Relaxed crystal structures

Be3GePN5 (P21), relaxed in r2SCAN:
{"group": "P2_1", "cell": {"a": 4.967, "b": 4.683, "c": 7.589, "beta": 109.08}, "sites": [["Be", "2a", 0.3415, 0, 0.0108], ["P", "2a", 0.7336, 0.0044, 0.8092], ["Ge", "2a", 0.1372, 0.0044, 0.6058], ["Be", "2a", 0.5256, -0.0037, 0.3921], ["Be", "2a", 0.9362, -0.0049, 0.1879], ["N", "2a", 0.3349, 0.3783, 0.0112], ["N", "2a", 0.7296, 0.354, 0.7978], ["N", "2a", 0.1405, 0.3966, 0.6106], ["N", "2a", 0.5073, 0.3749, 0.3882], ["N", "2a", 0.9516, 0.3756, 0.1894]]}

Be3GePN5 (P1), relaxed in r2SCAN:
{"group": "P1", "cell": {"a": 4.06, "b": 4.959, "c": 4.971, "alpha": 80.55, "beta": 65.85, "gamma": 65.92}, "sites": [["Ge", "1a", 0, 0, 0], ["P", "1a", 0.5867, 0.2223, 0.5954], ["Be", "1a", 0.7751, 0.6095, 0.7959], ["Be", "1a", 0.3878, 0.7965, 0.3943], ["Be", "1a", 0.1848, 0.4203, 0.2065], ["N", "1a", 0.1622, 0.3192, 0.8819], ["N", "1a", 0.9114, 0.923, 0.6856], ["N", "1a", 0.7277, 0.4977, 0.501], ["N", "1a", 0.5264, 0.1158, 0.3229], ["N", "1a", 0.3566, 0.6946, 0.1013]]}

BeGeB2P4 (I-4), relaxed in r2SCAN:
{"group": "I-4", "cell": {"a": 4.887, "c": 9.591}, "sites": [["B", "2a", 0, 0, 0], ["Ge", "2b", 0, 0, 0.5], ["B", "2c", 0, 0.5, 0.25], ["Be", "2d", 0, 0.5, 0.75], ["P", "8g", 0.2103, 0.2354, 0.1322]]}

Be3GeP2S2 (P-4m2), relaxed in r2SCAN:
{"group": "P-4m2", "cell": {"a": 3.581, "c": 9.987}, "sites": [["Ge", "1a", 0, 0, 0], ["P", "2g", 0, 0.5, 0.1445], ["Be", "2f", 0.5, 0.5, 0.2634], ["S", "2g", 0, 0.5, 0.618], ["Be", "1d", 0, 0, 0.5]]}

Be2GeSiP4 (Pc), relaxed in r2SCAN:
{"group": "Pc", "cell": {"a": 6.307, "b": 7.286, "c": 6.307, "beta": 109.44}, "sites": [["Ge", "2a", 0.5, 0.1264, 0.5], ["Si", "2a", -0.0009, 0.6236, -0.0024], ["Be", "2a", -0.0005, 0.1265, -0.0007], ["Be", "2a", 0.4995, 0.6234, 0.4985], ["P", "2a", 0.1095, 0.1184, 0.3654], ["P", "2a", 0.1318, 0.631, 0.3788], ["P", "2a", 0.6201, 0.6123, 0.8629], ["P", "2a", 0.6365, 0.1383, 0.8882]]}

GeBPN4 (I212121), relaxed in r2SCAN:
{"group": "I2_12_12_1", "cell": {"a": 6.216, "b": 6.305, "c": 6.216}, "sites": [["B", "4a", 0.8607, 0, 0.25], ["Ge", "4b", 0.25, 0.8696, 0], ["P", "4c", 0, 0.25, 0.895], ["N", "8d", 0.2906, 0.2954, 0.2612], ["N", "8d", 0.5122, 0.5359, 0.5484]]}

AlGePN4 (I212121), relaxed in r2SCAN:
{"group": "I2_12_12_1", "cell": {"a": 6.694, "b": 6.741, "c": 6.363}, "sites": [["Al", "4a", 0.8527, 0, 0.25], ["Ge", "4b", 0.25, 0.8998, 0], ["P", "4c", 0, 0.25, 0.8708], ["N", "8d", 0.2969, 0.2681, 0.2743], ["N", "8d", 0.5187, 0.5502, 0.5195]]}
